Relaxed structures from a DFT study of the reaction Si2H6(g) → Si2H5* + H* (dissociative adsorption) at the two atoms of one dimer (bare Ge and bare Ge) on clean Si(001)-2×1, with its top two layers of Ge

They can include metastable forms and reference structures, such as a clean host or a free molecule. Learned potentials proposed many of the starting structures, and made any amorphous part.

A slab (Ge32H38Si82), relaxed in r2SCAN+rVV10 with the first 64 atoms held:
152
Lattice="15.3748 0 0 0 15.3748 0 0 0 27.5" pbc="T T F"
H 1.922 0.789 6
H 5.766 0.789 6
H 9.609 0.789 6
H 13.453 0.789 6
H 1.922 3.055 6
H 5.766 3.055 6
H 9.609 3.055 6
H 13.453 3.055 6
H 1.922 4.633 6
H 5.766 4.633 6
H 9.609 4.633 6
H 13.453 4.633 6
H 1.922 6.899 6
H 5.766 6.899 6
H 9.609 6.899 6
H 13.453 6.899 6
H 1.922 8.476 6
H 5.766 8.476 6
H 9.609 8.476 6
H 13.453 8.476 6
H 1.922 10.742 6
H 5.766 10.742 6
H 9.609 10.742 6
H 13.453 10.742 6
H 1.922 12.32 6
H 5.766 12.32 6
H 9.609 12.32 6
H 13.453 12.32 6
H 1.922 14.586 6
H 5.766 14.586 6
H 9.609 14.586 6
H 13.453 14.586 6
Si 1.922 1.922 6.968
Si 5.766 1.922 6.968
Si 9.609 1.922 6.968
Si 13.453 1.922 6.968
Si 1.922 5.766 6.968
Si 5.766 5.766 6.968
Si 9.609 5.766 6.968
Si 13.453 5.766 6.968
Si 1.922 9.609 6.968
Si 5.766 9.609 6.968
Si 9.609 9.609 6.968
Si 13.453 9.609 6.968
Si 1.922 13.453 6.968
Si 5.766 13.453 6.968
Si 9.609 13.453 6.968
Si 13.453 13.453 6.968
Si 0 1.922 8.327
Si 3.844 1.922 8.327
Si 7.687 1.922 8.327
Si 11.531 1.922 8.327
Si 0 5.766 8.327
Si 3.844 5.766 8.327
Si 7.687 5.766 8.327
Si 11.531 5.766 8.327
Si 0 9.609 8.327
Si 3.844 9.609 8.327
Si 7.687 9.609 8.327
Si 11.531 9.609 8.327
Si 0 13.453 8.327
Si 3.844 13.453 8.327
Si 7.687 13.453 8.327
Si 11.531 13.453 8.327
Si 3.884 0 9.688
Si 7.676 0 9.682
Si 11.57 -0.001 9.689
Si 15.362 0 9.683
Si 3.858 3.844 9.682
Si 7.65 3.844 9.689
Si 11.543 3.843 9.68
Si 15.335 3.844 9.688
Si 3.882 7.687 9.687
Si 7.674 7.687 9.68
Si 11.568 7.687 9.686
Si 15.358 7.686 9.679
Si 3.857 11.532 9.68
Si 7.651 11.532 9.687
Si 11.545 11.534 9.678
Si 15.334 11.532 9.686
Si 1.936 0 10.98
Si 9.622 0 10.982
Si 1.91 3.843 10.978
Si 9.6 3.846 10.98
Si 1.93 7.684 10.973
Si 9.62 7.687 10.976
Si 1.909 11.533 10.974
Si 9.603 11.534 10.975
Si 5.788 0 11.109
Si 13.474 0 11.11
Si 5.745 3.845 11.11
Si 13.429 3.843 11.108
Si 5.786 7.685 11.106
Si 13.471 7.687 11.106
Si 5.745 11.531 11.106
Si 13.43 11.534 11.106
Si 1.925 1.923 12.311
Si 9.609 1.924 12.311
Si 1.919 5.766 12.307
Si 9.599 5.766 12.309
Si 1.911 9.608 12.296
Si 9.605 9.613 12.296
Si 1.923 13.452 12.31
Si 9.608 13.452 12.312
Si 5.767 1.922 12.492
Si 13.45 1.922 12.494
Si 5.768 5.766 12.495
Si 13.439 5.765 12.491
Si 5.766 9.609 12.485
Si 13.44 9.611 12.485
Si 5.767 13.451 12.492
Si 13.451 13.453 12.495
Ge 3.797 1.788 13.848
Ge 11.477 1.792 13.849
Ge 0.051 2.054 13.843
Ge 7.739 2.054 13.846
Ge 0.042 5.622 13.836
Ge 7.746 5.631 13.838
Ge 3.79 5.895 13.841
Ge 11.467 5.915 13.845
Ge 3.783 9.475 13.818
Ge 11.469 9.465 13.837
Ge 7.752 9.739 13.814
Ge 0.041 9.75 13.832
Ge 0.053 13.315 13.845
Ge 7.737 13.314 13.849
Ge 3.795 13.586 13.844
Ge 11.478 13.588 13.848
Ge 2.869 3.841 14.683
Ge 10.555 3.852 14.677
Ge 0.947 7.688 14.66
Ge 2.878 11.527 14.68
Ge 10.559 11.526 14.67
Ge 0.974 15.372 14.679
Ge 8.657 15.371 14.685
Ge 8.601 7.691 14.776
Ge 11.024 0.001 15.535
Ge 0.502 3.843 15.532
Ge 8.186 3.848 15.526
Ge 3.308 7.696 15.497
Ge 11.025 7.695 15.548
Ge 0.508 11.525 15.533
Ge 8.193 11.508 15.515
Ge 3.34 15.372 15.532
H 7.841 7.948 16.548
H 5.115 10.26 16.629
H 5.939 6.506 16.865
Si 6.69 7.609 17.503
Si 5.484 9.578 17.897
H 7.377 7.118 18.724
H 4.261 9.235 18.663
H 6.339 10.477 18.712

A slab (Ge32H38Si82), relaxed in r2SCAN+rVV10 with the first 64 atoms held:
152
Lattice="15.3748 0 0 0 15.3748 0 0 0 27.5" pbc="T T F"
H 1.922 0.789 6
H 5.766 0.789 6
H 9.609 0.789 6
H 13.453 0.789 6
H 1.922 3.055 6
H 5.766 3.055 6
H 9.609 3.055 6
H 13.453 3.055 6
H 1.922 4.633 6
H 5.766 4.633 6
H 9.609 4.633 6
H 13.453 4.633 6
H 1.922 6.899 6
H 5.766 6.899 6
H 9.609 6.899 6
H 13.453 6.899 6
H 1.922 8.476 6
H 5.766 8.476 6
H 9.609 8.476 6
H 13.453 8.476 6
H 1.922 10.742 6
H 5.766 10.742 6
H 9.609 10.742 6
H 13.453 10.742 6
H 1.922 12.32 6
H 5.766 12.32 6
H 9.609 12.32 6
H 13.453 12.32 6
H 1.922 14.586 6
H 5.766 14.586 6
H 9.609 14.586 6
H 13.453 14.586 6
Si 1.922 1.922 6.968
Si 5.766 1.922 6.968
Si 9.609 1.922 6.968
Si 13.453 1.922 6.968
Si 1.922 5.766 6.968
Si 5.766 5.766 6.968
Si 9.609 5.766 6.968
Si 13.453 5.766 6.968
Si 1.922 9.609 6.968
Si 5.766 9.609 6.968
Si 9.609 9.609 6.968
Si 13.453 9.609 6.968
Si 1.922 13.453 6.968
Si 5.766 13.453 6.968
Si 9.609 13.453 6.968
Si 13.453 13.453 6.968
Si 0 1.922 8.327
Si 3.844 1.922 8.327
Si 7.687 1.922 8.327
Si 11.531 1.922 8.327
Si 0 5.766 8.327
Si 3.844 5.766 8.327
Si 7.687 5.766 8.327
Si 11.531 5.766 8.327
Si 0 9.609 8.327
Si 3.844 9.609 8.327
Si 7.687 9.609 8.327
Si 11.531 9.609 8.327
Si 0 13.453 8.327
Si 3.844 13.453 8.327
Si 7.687 13.453 8.327
Si 11.531 13.453 8.327
Si 3.885 -0.001 9.685
Si 11.569 0 9.688
Si 15.361 0 9.681
Si 3.859 3.845 9.679
Si 7.65 3.844 9.686
Si 11.545 3.844 9.68
Si 15.336 3.844 9.688
Si 3.883 7.687 9.687
Si 7.675 7.689 9.679
Si 11.568 7.687 9.689
Si 15.36 7.687 9.683
Si 3.856 11.531 9.682
Si 7.649 11.531 9.689
Si 11.542 11.531 9.682
Si 15.334 11.531 9.688
Si 7.675 15.372 9.678
Si 1.936 -0.001 10.974
Si 1.913 3.846 10.975
Si 9.599 3.844 10.976
Si 1.934 7.687 10.978
Si 9.617 7.687 10.979
Si 1.908 11.532 10.98
Si 9.597 11.531 10.983
Si 9.617 15.372 10.977
Si 13.473 0.002 11.109
Si 5.746 3.844 11.105
Si 13.432 3.845 11.109
Si 5.789 7.689 11.104
Si 13.472 7.685 11.112
Si 5.744 11.53 11.109
Si 13.429 11.532 11.11
Si 5.79 15.371 11.103
Si 1.933 1.923 12.299
Si 9.616 1.918 12.298
Si 1.925 5.766 12.309
Si 9.616 5.766 12.304
Si 1.922 9.609 12.309
Si 9.609 9.607 12.312
Si 1.921 13.455 12.309
Si 9.61 13.454 12.313
Si 5.779 1.918 12.481
Si 13.451 1.924 12.492
Si 5.778 5.768 12.485
Si 13.448 5.763 12.5
Si 5.769 9.608 12.491
Si 13.45 9.609 12.493
Si 5.767 13.452 12.492
Si 13.451 13.455 12.494
Ge 3.807 1.777 13.831
Ge 11.465 1.793 13.824
Ge 0.063 2.057 13.822
Ge 7.747 2.065 13.833
Ge 0.054 5.632 13.843
Ge 7.748 5.617 13.838
Ge 3.805 5.912 13.834
Ge 11.463 5.898 13.836
Ge 3.794 9.476 13.841
Ge 11.479 9.475 13.848
Ge 0.05 9.744 13.843
Ge 7.741 9.738 13.848
Ge 0.05 13.319 13.844
Ge 7.739 13.316 13.848
Ge 3.792 13.59 13.843
Ge 11.481 13.593 13.852
Ge 0.967 0.002 14.68
Ge 8.654 0.004 14.673
Ge 2.912 3.843 14.657
Ge 0.971 7.689 14.681
Ge 8.661 7.678 14.677
Ge 2.874 11.533 14.678
Ge 10.56 11.533 14.684
Ge 10.605 3.841 14.781
Ge 3.338 0.004 15.531
Ge 11.02 0.02 15.521
Ge 0.553 3.835 15.498
Ge 8.174 3.838 15.542
Ge 3.341 7.689 15.53
Ge 11.027 7.68 15.528
Ge 0.507 11.531 15.53
Ge 8.192 11.528 15.534
H 14.046 1.31 16.628
H 11.303 3.629 16.586
H 13.251 5.043 16.729
Si 12.511 3.991 17.461
Si 13.688 2.011 17.888
H 12.819 1.134 18.712
H 14.915 2.346 18.652
H 11.897 4.561 18.687

A slab (Ge32H38Si82), relaxed in r2SCAN+rVV10 with the first 64 atoms held:
152
Lattice="15.3748 0 0 0 15.3748 0 0 0 27.5" pbc="T T F"
H 1.922 0.789 6
H 5.766 0.789 6
H 9.609 0.789 6
H 13.453 0.789 6
H 1.922 3.055 6
H 5.766 3.055 6
H 9.609 3.055 6
H 13.453 3.055 6
H 1.922 4.633 6
H 5.766 4.633 6
H 9.609 4.633 6
H 13.453 4.633 6
H 1.922 6.899 6
H 5.766 6.899 6
H 9.609 6.899 6
H 13.453 6.899 6
H 1.922 8.476 6
H 5.766 8.476 6
H 9.609 8.476 6
H 13.453 8.476 6
H 1.922 10.742 6
H 5.766 10.742 6
H 9.609 10.742 6
H 13.453 10.742 6
H 1.922 12.32 6
H 5.766 12.32 6
H 9.609 12.32 6
H 13.453 12.32 6
H 1.922 14.586 6
H 5.766 14.586 6
H 9.609 14.586 6
H 13.453 14.586 6
Si 1.922 1.922 6.968
Si 5.766 1.922 6.968
Si 9.609 1.922 6.968
Si 13.453 1.922 6.968
Si 1.922 5.766 6.968
Si 5.766 5.766 6.968
Si 9.609 5.766 6.968
Si 13.453 5.766 6.968
Si 1.922 9.609 6.968
Si 5.766 9.609 6.968
Si 9.609 9.609 6.968
Si 13.453 9.609 6.968
Si 1.922 13.453 6.968
Si 5.766 13.453 6.968
Si 9.609 13.453 6.968
Si 13.453 13.453 6.968
Si 0 1.922 8.327
Si 3.844 1.922 8.327
Si 7.687 1.922 8.327
Si 11.531 1.922 8.327
Si 0 5.766 8.327
Si 3.844 5.766 8.327
Si 7.687 5.766 8.327
Si 11.531 5.766 8.327
Si 0 9.609 8.327
Si 3.844 9.609 8.327
Si 7.687 9.609 8.327
Si 11.531 9.609 8.327
Si 0 13.453 8.327
Si 3.844 13.453 8.327
Si 7.687 13.453 8.327
Si 11.531 13.453 8.327
Si 3.884 0 9.687
Si 7.675 0 9.682
Si 11.567 0 9.689
Si 15.36 0 9.682
Si 3.857 3.843 9.681
Si 7.65 3.844 9.687
Si 11.546 3.842 9.678
Si 15.335 3.844 9.688
Si 3.883 7.687 9.686
Si 7.673 7.687 9.679
Si 11.57 7.687 9.685
Si 15.361 7.687 9.682
Si 3.857 11.531 9.681
Si 7.65 11.532 9.687
Si 11.546 11.533 9.678
Si 15.335 11.531 9.688
Si 1.934 0 10.977
Si 9.62 0 10.984
Si 1.909 3.844 10.978
Si 9.603 3.84 10.975
Si 1.935 7.687 10.978
Si 9.621 7.688 10.972
Si 1.91 11.53 10.978
Si 9.603 11.535 10.975
Si 5.788 0 11.109
Si 13.472 0 11.111
Si 5.744 3.842 11.106
Si 13.43 3.845 11.11
Si 5.786 7.687 11.105
Si 13.472 7.687 11.109
Si 5.744 11.532 11.106
Si 13.43 11.53 11.11
Si 1.919 1.922 12.308
Si 9.608 1.924 12.314
Si 1.919 5.766 12.309
Si 9.61 5.762 12.294
Si 1.919 9.608 12.309
Si 9.61 9.613 12.294
Si 1.918 13.453 12.307
Si 9.608 13.451 12.313
Si 5.767 1.922 12.491
Si 13.448 1.923 12.493
Si 5.765 5.765 12.487
Si 13.443 5.767 12.495
Si 5.766 9.61 12.486
Si 13.443 9.607 12.494
Si 5.767 13.453 12.493
Si 13.448 13.452 12.494
Ge 3.792 1.788 13.839
Ge 0.049 2.055 13.843
Ge 7.736 2.057 13.848
Ge 0.048 5.628 13.843
Ge 7.753 5.623 13.807
Ge 3.795 5.902 13.84
Ge 11.465 5.912 13.843
Ge 3.795 9.477 13.839
Ge 11.466 9.465 13.843
Ge 0.048 9.741 13.843
Ge 7.753 9.748 13.807
Ge 0.049 13.315 13.843
Ge 7.736 13.314 13.849
Ge 3.791 13.591 13.839
Ge 11.476 1.791 13.851
Ge 11.476 13.587 13.851
Ge 2.874 3.845 14.674
Ge 10.553 3.85 14.682
Ge 0.966 7.685 14.683
Ge 8.587 7.686 14.749
Ge 2.872 11.533 14.672
Ge 10.555 11.527 14.681
Ge 0.966 15.373 14.679
Ge 8.656 15.373 14.685
Ge 3.336 0.002 15.529
Ge 11.023 0.001 15.536
Ge 0.508 3.842 15.531
Ge 8.182 3.861 15.521
Ge 3.34 7.689 15.525
Ge 11.007 7.689 15.544
Ge 0.507 11.528 15.53
Ge 8.185 11.51 15.522
H 7.456 7.682 16.331
Si 7.114 7.724 17.822
H 6.304 6.503 18.048
H 6.281 8.94 17.979
H 9.87 8.99 18.715
H 9.891 6.557 18.781
Si 9.095 7.775 19.058
H 8.729 7.811 20.497
